Relaxed structures from a DFT study of interstitial Cl in amorphous InGaZnO4

They can include metastable forms and reference structures, such as a clean host or a free molecule. Learned potentials proposed many of the starting structures, and made any amorphous part.

A periodic cell (ClGa24In24O96Zn24, charge -1), relaxed in r2SCAN:
169
Lattice="12.747 0 0 0 12.747 0 0 0 12.747" pbc="T T T"
O 2.581 4.376 0
In 8.734 1.843 0.113
O 6.845 2.967 0.132
O 9.942 3.527 0.24
O 3.797 7.027 0.236
In 7.055 10.196 0.169
O 6.784 5.777 0.313
O 10.41 6.952 0.307
O 8.223 12.262 0.269
Zn 5.106 2.095 0.509
O 5.982 8.395 0.576
Ga 9.981 11.523 0.561
O 11.277 0.106 0.681
O 9.066 9.641 0.691
In 3.366 11.647 0.663
In 0.179 3.22 0.778
O 0.993 6.752 1.13
O 1.537 12.633 1.116
Zn 3.901 8.737 1.304
O 12.586 10.307 1.448
O 3.991 0.837 1.53
Zn 6.98 7.169 1.681
Zn 3.334 4.087 1.754
Zn 6.71 4.31 1.796
O 5.041 3.345 2.104
Zn 10.131 4.014 2.058
Ga 10.346 6.967 2.128
O 8.344 1.7 2.161
O 1.77 2.982 2.199
Zn 12.439 12.214 2.156
O 11.604 2.739 2.344
Ga 2.178 1.159 2.352
O 7.035 10.362 2.377
O 3.892 10.469 2.427
O 9.653 11.49 2.53
In 7.786 12.504 2.502
O 11.286 5.511 2.642
O 8.555 7.307 2.721
O 8.341 4.462 2.878
In 8.972 9.438 2.868
O 3.44 7.818 2.985
O 10.937 8.489 2.96
In 1.513 6.884 3.116
Ga 12.398 9.565 3.109
Zn 5.05 1.605 3.175
O 6.179 6.119 3.195
O 0.579 0.843 3.418
O 3.009 5.207 3.416
Ga 5.487 10.652 3.353
O 5.937 12.435 3.629
Ga 4.456 6.449 3.696
O 3.203 1.551 3.972
O 1.121 8.838 3.973
O 11.99 11.137 3.965
Ga 11.934 2.169 4.056
In 8.393 2.621 4.082
Ga 7.993 5.92 4.179
Zn 2.981 9.656 4.164
O 6.378 2.101 4.526
O 8.386 0.369 4.624
In 2.318 3.476 4.558
In 10.07 11.782 4.643
In 11.424 5.267 4.704
O 5.073 9.546 4.74
O 10.268 3.35 4.772
O 0.529 6.305 4.871
O 8.995 9.868 4.883
Zn 0.413 12.366 4.909
O 0.276 3.447 5.005
O 9.675 6.397 4.984
O 2.368 11.526 5.018
O 11.277 0.802 5.119
Ga 6.649 0.319 5.42
Ga 3.218 0.376 5.405
O 7.561 4.561 5.48
O 4.438 6.923 5.456
Zn 5.884 3.518 5.847
O 7.341 7.238 5.827
O 3.963 3.607 5.855
Ga 5.734 8.229 5.864
O 4.858 0.046 6.067
In 9.489 8.189 6.09
O 11.554 8.928 6.127
In 0.587 7.923 6.165
O 2.215 1.345 6.606
Zn 3.768 5.539 6.589
O 2.254 9.098 6.647
Zn 9.679 3.861 6.656
Zn 1.845 10.928 6.836
O 10.155 11.669 6.764
O 0.163 12.044 6.83
O 11.467 4.948 6.856
Ga 0.214 3.832 7.011
O 1.932 4.542 7.031
O 7.053 11.895 6.984
Ga 7.29 5.697 7.072
Zn 11.73 10.508 7.142
In 10.974 0.815 7.274
Cl 6.9 2.016 7.342
O 5.587 5.029 7.384
O 12.597 2.131 7.599
O 5.537 8.828 7.575
O 9.653 2.248 7.699
Ga 8.598 11.249 7.675
In 3.176 2.857 7.834
O 8.466 9.404 7.813
Ga 1.08 0.632 8.004
O 8.633 4.791 8.039
O 10.168 7.214 7.987
In 5.264 12.38 8.059
O 3.423 6.823 8.22
O 0.338 7.193 8.285
In 3.607 8.928 8.271
Ga 11.594 5.982 8.51
O 2.18 11.91 8.474
O 4.391 1.452 8.716
O 7.024 6.807 8.804
Zn 10.024 8.946 8.944
O 0.128 4.501 8.979
In 1.818 5.722 9.07
O 11.674 9.958 9.054
In 5.095 5.941 9.209
O 4.608 10.721 9.201
O 11.956 0.307 9.262
O 1.742 1.863 9.344
In 6.854 8.888 9.302
O 9.357 11.694 9.307
O 3.443 4.341 9.38
In 8.735 2.868 9.456
In 8.913 6.304 9.589
Zn 0.284 8.564 9.757
O 2.149 9.367 9.78
In 12.536 2.506 9.904
O 6.679 3.268 10.042
Ga 11.21 11.535 10.043
O 6.159 0.123 10.105
Ga 5.535 1.88 10.082
Ga 2.054 11.208 10.163
O 10.682 3.165 10.265
O 10.909 6.028 10.28
O 8.863 8.293 10.42
O 5.058 7.897 10.53
Zn 8.085 12.262 10.665
O 6.931 10.425 10.765
Ga 5.18 11.432 10.844
O 8.666 1.326 10.899
O 1.94 6.758 10.925
Zn 2.553 1.324 11.022
O 8.617 4.77 10.976
O 0.475 11.336 11.141
Zn 3.704 4.036 11.247
O 5.295 5.254 11.17
Zn 3.17 8.381 11.236
O 3.243 12.199 11.207
O 4.285 2.18 11.482
Ga 10.55 4.516 11.513
Ga 6.939 4.356 11.638
O 12.347 8.416 11.584
O 10.507 10.844 11.616
O 0.703 1.919 11.866
In 10.233 8.726 11.944
O 12.325 4.712 12.246
Ga 5.466 6.911 12.172
Zn 0.136 0.097 12.337
Zn 12.275 6.634 12.469
Ga 2.21 6.157 12.641
Zn 0.663 9.797 12.57
O 2.666 9.655 12.684
O 5.299 11.319 12.668

A periodic cell (ClGa24In24O96Zn24, charge -1), relaxed in HSE06:
169
Lattice="12.747 0 0 0 12.747 0 0 0 12.747" pbc="T T T"
In 8.705 1.86 0.115
O 6.834 2.982 0.134
O 9.964 3.5 0.232
O 3.793 7.084 0.17
In 7.051 10.199 0.165
O 6.758 5.776 0.316
O 10.421 6.98 0.326
O 8.215 12.26 0.27
Zn 5.074 2.111 0.512
O 6.002 8.394 0.567
Ga 9.97 11.532 0.553
O 11.292 0.079 0.685
O 9.062 9.655 0.684
In 3.374 11.652 0.665
In 0.08 3.16 0.755
O 1.019 6.724 1.148
O 1.552 12.631 1.109
Zn 3.897 8.739 1.302
O 12.623 10.288 1.469
O 3.988 0.831 1.559
Zn 6.973 7.158 1.687
Zn 3.271 4.053 1.799
Zn 6.679 4.315 1.801
O 8.315 1.685 2.15
O 1.701 2.95 2.078
O 5.014 3.344 2.103
Zn 10.105 4.017 2.054
Ga 10.336 6.974 2.143
Zn 12.459 12.189 2.149
Ga 2.164 1.179 2.343
O 11.552 2.713 2.349
O 7.037 10.363 2.374
O 3.905 10.46 2.428
O 9.645 11.489 2.529
In 7.786 12.492 2.501
O 11.25 5.507 2.654
O 8.548 7.318 2.723
O 8.317 4.449 2.888
In 8.975 9.445 2.859
O 3.441 7.766 2.961
O 10.934 8.497 2.957
In 1.517 6.867 3.132
Ga 12.402 9.555 3.121
Zn 5.032 1.638 3.2
O 6.173 6.111 3.208
O 0.576 0.832 3.409
Ga 5.497 10.649 3.357
O 2.989 5.169 3.481
O 5.944 12.429 3.631
Ga 4.449 6.42 3.712
O 3.168 1.623 3.986
Ga 11.945 2.154 4.042
O 1.136 8.828 3.969
O 11.985 11.124 3.971
In 8.402 2.595 4.059
Zn 2.98 9.67 4.14
Ga 7.992 5.91 4.187
O 6.399 2.099 4.537
O 8.388 0.358 4.61
In 10.071 11.779 4.636
In 2.324 3.516 4.734
In 11.406 5.25 4.704
O 5.073 9.537 4.735
O 10.237 3.347 4.777
O 0.493 6.325 4.864
O 9.016 9.862 4.871
Zn 0.41 12.359 4.901
O 0.253 3.439 4.988
O 9.673 6.404 4.975
O 2.383 11.553 5.012
O 11.271 0.801 5.112
Ga 6.651 0.314 5.407
Ga 3.22 0.409 5.395
O 7.576 4.582 5.512
O 4.444 6.916 5.46
O 7.345 7.253 5.838
Zn 5.939 3.505 5.893
O 4.029 3.594 5.935
Ga 5.732 8.226 5.867
O 4.856 0.07 6.064
In 9.501 8.191 6.075
O 11.56 8.927 6.141
In 0.581 7.923 6.169
O 2.221 1.357 6.611
Zn 3.822 5.534 6.628
Zn 9.643 3.861 6.655
O 2.228 9.102 6.674
Zn 1.86 10.945 6.821
O 10.146 11.685 6.756
O 0.167 12.043 6.818
O 1.925 4.471 6.928
O 11.456 4.941 6.851
Ga 0.191 3.822 7.015
O 7.047 11.898 6.973
Ga 7.314 5.726 7.091
Zn 11.718 10.52 7.141
In 10.967 0.823 7.257
Cl 6.928 1.992 7.363
O 5.621 5.068 7.429
O 12.591 2.118 7.594
O 5.521 8.804 7.586
O 9.661 2.252 7.712
Ga 8.594 11.256 7.665
O 8.462 9.418 7.809
In 3.177 2.847 7.863
Ga 1.074 0.625 7.994
O 10.163 7.213 7.971
In 5.272 12.397 8.049
O 8.637 4.801 8.063
O 3.406 6.823 8.225
O 0.337 7.184 8.282
In 3.599 8.931 8.268
Ga 11.59 5.982 8.489
O 2.164 11.909 8.475
O 4.413 1.458 8.721
O 7.056 6.837 8.821
O 0.156 4.493 8.946
Zn 10.02 8.936 8.931
O 11.664 9.96 9.049
In 1.811 5.735 9.091
O 11.944 0.298 9.244
In 5.108 6.007 9.208
O 4.604 10.746 9.176
O 1.738 1.856 9.333
In 6.869 8.898 9.291
O 9.343 11.701 9.297
O 3.423 4.361 9.357
In 8.755 2.863 9.466
In 8.928 6.307 9.602
Zn 0.282 8.572 9.762
O 2.163 9.366 9.782
In 12.533 2.486 9.882
Ga 11.188 11.534 10.026
O 6.166 0.116 10.106
Ga 5.556 1.872 10.088
O 6.713 3.245 10.061
Ga 2.059 11.207 10.162
O 10.698 3.165 10.255
O 10.918 6.006 10.252
O 8.898 8.291 10.427
O 5.066 7.906 10.513
Zn 8.086 12.272 10.665
O 6.921 10.409 10.761
Ga 5.18 11.427 10.83
O 8.682 1.333 10.915
O 1.913 6.752 10.934
Zn 2.556 1.324 11.013
O 8.631 4.785 10.996
O 5.335 5.277 11.131
O 0.484 11.326 11.132
Zn 3.753 4.053 11.22
Zn 3.163 8.379 11.247
O 3.245 12.2 11.201
O 4.292 2.184 11.469
Ga 10.562 4.508 11.503
Ga 6.952 4.362 11.636
O 12.342 8.418 11.59
O 10.504 10.853 11.61
O 0.666 1.907 11.836
In 10.242 8.738 11.953
Ga 5.477 6.926 12.158
Zn 0.144 0.078 12.332
O 12.313 4.71 12.264
Zn 12.28 6.637 12.507
Ga 2.227 6.153 12.643
Zn 0.668 9.802 12.569
O 2.687 4.413 12.74
O 2.671 9.679 12.688
O 5.293 11.309 12.653
